Relaxed surfaces of Li2MgPb (Fm-3m)

Miller indices refer to the conventional cell with roughly a = 6.7 Å. A slab's termination, or an adsorbate's site, needn't be the most stable one. Unless it was free, the lattice is the bulk crystal's, which may come from another functional.

A (110) slab (14 Li, 7 Mg and 7 Pb atoms), relaxed in PBEsol:
28
Lattice="4.7651 0 0 0 6.7389 0 0 0 28.7154" pbc="T T F"
Li 2.383 1.833 6.884
Li 2.383 4.906 6.884
Pb 0 3.369 7.265
Mg 0 0 7.398
Pb 2.383 0 9.427
Mg 2.383 3.369 9.358
Li 0 1.738 9.711
Li 0 5.001 9.711
Li 2.383 1.734 11.902
Li 2.383 5.005 11.902
Mg 0 0 12.033
Pb 0 3.369 12.026
Pb 2.383 0 14.358
Li 0 1.715 14.358
Mg 2.383 3.369 14.358
Li 0 5.024 14.358
Mg 0 0 16.682
Pb 0 3.369 16.689
Li 2.383 1.734 16.813
Li 2.383 5.005 16.813
Li 0 1.738 19.004
Li 0 5.001 19.004
Pb 2.383 0 19.288
Mg 2.383 3.369 19.357
Mg 0 0 21.318
Pb 0 3.369 21.451
Li 2.383 1.833 21.831
Li 2.383 4.906 21.831

A (111) slab (16 Li, 8 Mg and 8 Pb atoms), relaxed in PBEsol with the first 14 atoms held:
32
Lattice="4.7651 0 0 0 8.2534 0 0 0 29.9828" pbc="T T F"
Li 2.383 1.376 12.073
Li 0 5.502 12.073
Pb 0 0 13.046
Pb 2.383 4.127 13.046
Li 0 2.751 14.019
Li 2.383 6.878 14.019
Mg 2.383 1.376 14.991
Mg 0 5.502 14.991
Li 0 0 15.964
Li 2.383 4.127 15.964
Pb 0 2.751 16.937
Pb 2.383 6.878 16.937
Li 2.383 1.376 17.909
Li 0 5.502 17.909
Mg 0 8.142 7.659
Li 2.383 6.397 8.015
Li 0 2.886 8.131
Pb 2.383 1.215 8.983
Pb 0 5.532 9.224
Li 2.383 4.033 9.882
Li 0 0.033 10.346
Mg 2.383 6.808 10.93
Mg 0 2.812 11.105
Mg 2.383 4.066 18.877
Mg 0 0.07 19.052
Li 2.383 6.845 19.637
Li 0 2.845 20.101
Pb 2.383 1.346 20.759
Pb 0 5.663 21
Li 2.383 3.992 21.852
Li 0 0.481 21.968
Mg 2.383 6.989 22.324

A (311) slab (28 Li, 14 Mg and 14 Pb atoms), relaxed in PBEsol:
56
Lattice="8.2534 0 0 2.7511 9.1245 0 0 0 28.643" pbc="T T F"
Pb 2.917 4.119 7.407
Li 8.425 4.903 7.558
Li 6.94 0.363 7.782
Mg 4.239 1.573 8.267
Mg 5.443 5.481 8.257
Li 1.332 2.074 8.643
Li 2.629 6.679 8.677
Pb 8.084 7.484 9.034
Pb 6.866 2.873 9.196
Li 5.449 8.317 9.636
Li 4.098 3.746 10.049
Mg 9.614 4.531 10.189
Mg 8.237 0.042 10.405
Li 6.867 5.387 10.74
Li 5.445 0.811 10.769
Pb 2.698 1.616 11.291
Pb 4.107 6.287 11.294
Li 9.538 7.042 11.732
Li 8.255 2.527 11.806
Mg 6.805 7.868 12.206
Mg 5.555 3.302 12.352
Li 2.74 4.151 12.784
Li 4.135 8.71 12.9
Pb 6.856 0.425 13.317
Pb 8.222 4.988 13.264
Li 4.102 1.205 13.8
Li 5.522 5.829 13.872
Mg 1.376 2.074 14.321
Mg 2.751 6.636 14.321
Li 6.902 2.942 14.843
Li 8.233 7.443 14.771
Pb 4.149 3.723 15.326
Pb 5.534 8.284 15.379
Li 9.621 4.562 15.743
Li 2.762 9.121 15.859
Mg 5.45 0.845 16.291
Mg 6.951 5.404 16.437
Li 2.75 1.621 16.837
Li 4.217 6.23 16.911
Pb 9.649 6.985 17.349
Pb 8.307 2.532 17.352
Li 5.559 3.336 17.874
Li 6.889 7.885 17.903
Mg 2.767 4.106 18.238
Mg 4.142 8.741 18.454
Li 6.906 0.401 18.594
Li 8.307 4.955 19.007
Pb 4.139 1.275 19.447
Pb 5.672 5.788 19.609
Li 1.419 2.074 20
Li 2.873 6.593 19.966
Mg 6.766 2.575 20.376
Mg 8.313 7.791 20.386
Li 4.064 3.785 20.861
Li 5.33 8.369 21.085
Pb 8.088 0.029 21.236

A (310) slab (20 Li, 10 Mg and 10 Pb atoms), relaxed in PBEsol:
40
Lattice="6.7389 0 0 0 10.6551 0 0 0 24.0096" pbc="T T F"
Pb 0 1.073 7.245
Mg 3.369 1.337 7.234
Li 1.715 6.327 7.368
Li 5.024 6.327 7.368
Mg 0 3.909 8.022
Li 1.656 9.53 8.037
Li 5.083 9.53 8.037
Pb 3.369 4.181 8.212
Pb 0 7.501 9.328
Li 1.685 2.133 9.49
Li 5.054 2.133 9.49
Mg 3.369 7.505 9.504
Mg 0 10.579 10.222
Li 1.592 5.257 10.291
Li 5.147 5.257 10.291
Pb 3.369 10.585 10.311
Mg 3.369 3.297 11.509
Pb 0 3.212 11.585
Li 1.655 8.566 11.58
Li 5.084 8.566 11.58
Li 1.714 1.024 12.43
Li 5.024 1.024 12.43
Pb 3.369 6.377 12.424
Mg 0 6.292 12.5
Li 1.778 4.333 13.719
Li 4.961 4.333 13.719
Pb 0 9.659 13.699
Mg 3.369 9.666 13.788
Mg 0 2.084 14.505
Li 1.685 7.457 14.519
Li 5.054 7.457 14.519
Pb 3.369 2.088 14.682
Pb 0 5.408 15.798
Li 1.713 0.06 15.973
Li 5.026 0.06 15.973
Mg 3.369 5.68 15.988
Li 1.655 3.263 16.642
Li 5.084 3.263 16.642
Mg 0 8.252 16.776
Pb 3.369 8.516 16.764

A (210) slab (28 Li, 14 Mg and 14 Pb atoms), relaxed in PBEsol:
56
Lattice="8.2534 0 0 -2.7511 12.3035 0 0 0 24.9681" pbc="T T F"
Li 2.927 4.149 7.308
Li 4.064 7.353 7.289
Pb 1.468 6.458 7.87
Mg 3.266 10.177 7.993
Pb 7.029 0.688 8.084
Mg 0.121 3.461 8.126
Li 0.199 9.045 8.286
Li 4.181 0.199 8.405
Li -1.33 6.162 8.531
Li 5.465 3.015 8.706
Mg -1.491 11.705 9.324
Pb 5.633 8.689 9.389
Pb 2.706 2.367 9.543
Mg 4.12 5.547 9.609
Li 2.838 8.079 10.053
Li 1.393 4.855 10.283
Li 4.201 11.122 10.426
Li -0.047 1.775 10.453
Mg 0.123 7.394 10.715
Pb 1.339 10.451 10.708
Mg 5.416 1.164 10.894
Pb 6.875 4.356 10.921
Li 2.689 0.477 11.797
Li 4.176 3.673 11.811
Li 5.638 6.853 11.784
Li -1.312 9.836 11.794
Pb 2.785 6.216 12.359
Mg 1.376 3.076 12.484
Mg 4.127 9.228 12.484
Pb 5.469 12.239 12.609
Li 6.829 2.479 13.157
Li 0.062 5.675 13.171
Li 1.312 8.619 13.174
Li 2.615 11.602 13.184
Pb 4.13 1.796 14.047
Mg 5.589 4.988 14.074
Pb -1.339 8.004 14.26
Mg -0.123 11.062 14.253
Li 2.799 4.377 14.515
Li 4.053 7.333 14.542
Li 1.358 1.297 14.685
Li 5.415 10.377 14.915
Mg 6.885 0.605 15.359
Pb 0.045 3.785 15.426
Mg 1.491 6.75 15.644
Pb 2.621 9.766 15.579
Li 5.539 3.137 16.262
Li 1.33 12.294 16.437
Li 6.823 5.953 16.563
Li -0.199 9.41 16.682
Mg 2.63 2.691 16.842
Pb 3.976 5.464 16.884
Mg 4.988 8.278 16.975
Pb -1.468 11.997 17.098
Li -0.176 2.002 17.66
Li 4.189 11.102 17.679

A (100) slab (10 Li, 5 Mg and 5 Pb atoms), relaxed in PBEsol with the first 8 atoms held:
20
Lattice="4.7651 0 0 0 4.7651 0 0 0 29.5825" pbc="T T F"
Li 2.383 0 12.264
Li 0 2.383 12.264
Mg 0 0 13.949
Pb 2.383 2.383 13.949
Li 2.383 0 15.634
Li 0 2.383 15.634
Pb 0 0 17.318
Mg 2.383 2.383 17.318
Mg 0 0 7.075
Pb 2.383 2.383 7.16
Li 2.383 0 8.882
Li 0 2.383 8.882
Mg 2.383 2.383 10.486
Pb 0 0 10.59
Li 2.383 0 18.987
Li 0 2.383 18.987
Mg 0 0 20.618
Pb 2.383 2.383 20.753
Li 2.383 0 22.315
Li 0 2.383 22.315

A (331) slab (28 Li, 14 Mg and 14 Pb atoms), relaxed in PBEsol with the first 22 atoms held:
56
Lattice="9.5302 0 0 2.3826 10.3853 0 0 0 25.2421" pbc="T T F"
Li 2.383 6.013 10.689
Li 7.148 6.013 10.689
Pb 4.765 4.373 11.075
Pb 9.53 4.373 11.075
Li 2.383 2.733 11.462
Li 7.148 2.733 11.462
Mg 4.765 1.093 11.848
Mg 9.53 1.093 11.848
Li 4.765 9.839 12.235
Li 9.53 9.839 12.235
Pb 2.383 8.199 12.621
Pb 7.148 8.199 12.621
Li 4.765 6.559 13.008
Li 9.53 6.559 13.008
Mg 2.383 4.919 13.394
Mg 7.148 4.919 13.394
Li 4.765 3.28 13.781
Li 9.53 3.28 13.781
Pb 2.383 1.64 14.167
Pb 7.148 1.64 14.167
Li 0 0 14.554
Li 4.765 0 14.554
Li 4.975 8.592 7.448
Li 9.316 8.587 7.435
Mg 2.384 10.151 7.595
Pb 7.147 6.894 8.019
Pb 2.372 7.171 8.019
Li 9.58 5.539 8.142
Li 4.708 5.557 8.162
Mg 7.132 3.925 8.848
Mg 2.396 3.853 8.854
Li 4.761 2.013 9.039
Li 9.53 2.2 9.233
Pb 2.322 0.557 9.447
Pb 7.208 0.582 9.419
Li 7.151 9.349 9.717
Li 2.378 9.25 10.14
Mg 4.808 7.629 10.185
Mg 9.484 7.619 10.175
Li 7.152 7.148 15.102
Mg 4.723 8.769 15.057
Mg 9.576 8.779 15.067
Li 2.38 7.049 15.525
Pb 9.47 5.431 15.823
Pb 4.826 5.455 15.795
Li 7.148 3.812 16.009
Li 2.387 4 16.203
Mg 9.546 2.087 16.394
Mg 4.752 2.159 16.388
Li 2.44 0.456 17.08
Li 7.098 0.474 17.1
Pb 7.158 9.227 17.224
Pb 2.383 9.504 17.224
Mg 7.147 6.247 17.647
Li 4.556 7.806 17.794
Li 9.744 7.811 17.808

A (311) slab (28 Li, 14 Mg and 14 Pb atoms), relaxed in PBEsol:
56
Lattice="8.2534 0 0 2.7511 9.1245 0 0 0 28.643" pbc="T T F"
Mg 3.268 8.976 7.485
Li 5.454 0.98 7.648
Li 6.769 5.284 7.765
Li 2.148 4.315 8.109
Pb 2.73 1.537 8.248
Pb 4.232 6.321 8.231
Li 9.601 7.068 8.589
Li 8.126 2.495 8.673
Mg 6.649 7.984 9.145
Mg 4.808 3.496 9.329
Pb 6.814 0.393 10.058
Pb 8.286 4.98 10.101
Li 4.087 8.709 10.152
Li 5.646 5.852 10.844
Li 4.172 1.137 10.851
Mg 1.651 2.48 10.936
Mg 2.777 6.115 10.895
Li 6.904 2.901 11.629
Li 8.354 7.409 11.676
Pb 4.166 3.714 12.333
Pb 5.65 8.253 12.409
Li 2.806 9.103 12.638
Li 9.561 4.59 12.829
Mg 5.505 0.791 13.356
Mg 6.843 5.431 13.421
Li 4.04 6.244 13.64
Li 2.697 1.683 13.71
Pb 8.253 2.489 14.321
Pb 9.629 7.051 14.321
Li 5.557 3.294 14.933
Li 6.965 7.857 15.003
Mg 4.162 8.671 15.222
Mg 2.749 4.186 15.287
Li 6.946 0.387 15.814
Li 8.199 4.999 16.005
Pb 5.355 5.848 16.234
Pb 4.087 1.263 16.31
Li 1.35 2.076 17.014
Li 2.651 6.692 16.967
Mg 6.602 2.497 17.707
Mg 8.228 7.987 17.748
Li 4.082 3.84 17.792
Li 5.359 8.25 17.799
Li 6.917 5.392 18.491
Pb 10.972 9.121 18.542
Pb 1.44 4.584 18.585
Mg 3.445 1.481 19.314
Mg 4.356 6.117 19.498
Li 8.381 2.482 19.97
Li 9.657 7.033 20.054
Pb 5.523 3.44 20.395
Pb 6.773 7.78 20.412
Li 6.105 0.662 20.534
Li 4.236 8.817 20.878
Li 2.799 3.997 20.995
Mg 7.736 5.125 21.158

A (311) slab (40 Li, 20 Mg and 20 Pb atoms), relaxed in PBEsol:
80
Lattice="8.2534 0 0 2.7511 9.1245 0 0 0 34.7386" pbc="T T F"
Mg 3.225 9.001 7.49
Li 5.409 1.01 7.645
Li 6.735 5.301 7.806
Li 2.11 4.337 8.157
Pb 2.69 1.558 8.268
Pb 4.191 6.345 8.252
Li 9.574 7.082 8.63
Li 8.094 2.516 8.705
Mg 6.601 8.018 9.155
Mg 4.761 3.507 9.335
Pb 6.754 0.416 10.057
Pb 8.257 5.004 10.155
Li 4.041 8.749 10.154
Li 5.608 5.866 10.827
Li 4.129 1.156 10.885
Mg 1.619 2.506 10.965
Mg 2.759 6.167 10.955
Li 6.867 2.898 11.619
Li 8.318 7.448 11.672
Pb 4.138 3.74 12.339
Pb 5.592 8.254 12.406
Li 2.787 9.111 12.637
Li 9.589 4.596 12.891
Mg 6.856 5.43 13.345
Mg 5.514 0.788 13.361
Li 2.705 1.677 13.734
Li 4.061 6.233 13.756
Pb 8.224 2.467 14.261
Pb 9.611 7.095 14.292
Li 5.519 3.312 14.83
Li 6.886 7.876 14.913
Mg 4.126 8.722 15.283
Mg 2.79 4.123 15.371
Li 8.267 4.973 15.826
Li 6.878 0.42 15.884
Pb 4.115 1.261 16.343
Pb 5.494 5.793 16.361
Li 2.752 6.651 16.817
Li 1.36 2.063 16.866
Mg 6.857 2.929 17.35
Mg 8.274 7.44 17.388
Li 4.126 3.718 17.921
Li 5.518 8.305 17.873
Pb 1.384 4.576 18.377
Pb 2.763 9.108 18.396
Li 5.502 0.825 18.855
Li 6.864 5.395 18.913
Mg 4.088 6.246 19.367
Mg 2.752 1.647 19.455
Li 8.245 2.493 19.825
Li 9.613 7.057 19.908
Pb 5.52 3.274 20.446
Pb 6.907 7.902 20.478
Li 2.817 4.136 20.983
Li 4.173 8.692 21.005
Mg 6.866 0.456 21.377
Mg 8.276 4.939 21.393
Li 5.543 5.773 21.848
Li 4.091 1.258 22.101
Pb 1.285 2.115 22.332
Pb 2.739 6.629 22.399
Li 6.814 2.921 23.067
Li 8.265 7.471 23.12
Mg 4.118 4.202 23.784
Mg 5.259 7.863 23.773
Li 8.251 0.089 23.854
Li 9.523 4.502 23.912
Li 2.837 1.62 24.584
Pb 6.874 5.364 24.584
Pb 5.626 0.828 24.681
Mg 2.117 6.862 25.403
Mg 8.53 2.351 25.583
Li 7.038 7.853 26.034
Li 5.557 3.287 26.109
Pb 2.687 4.023 26.486
Pb 4.188 8.81 26.471
Li 4.768 6.031 26.582
Li 8.397 5.068 26.932
Li 6.971 0.235 27.094
Mg 3.653 1.368 27.249
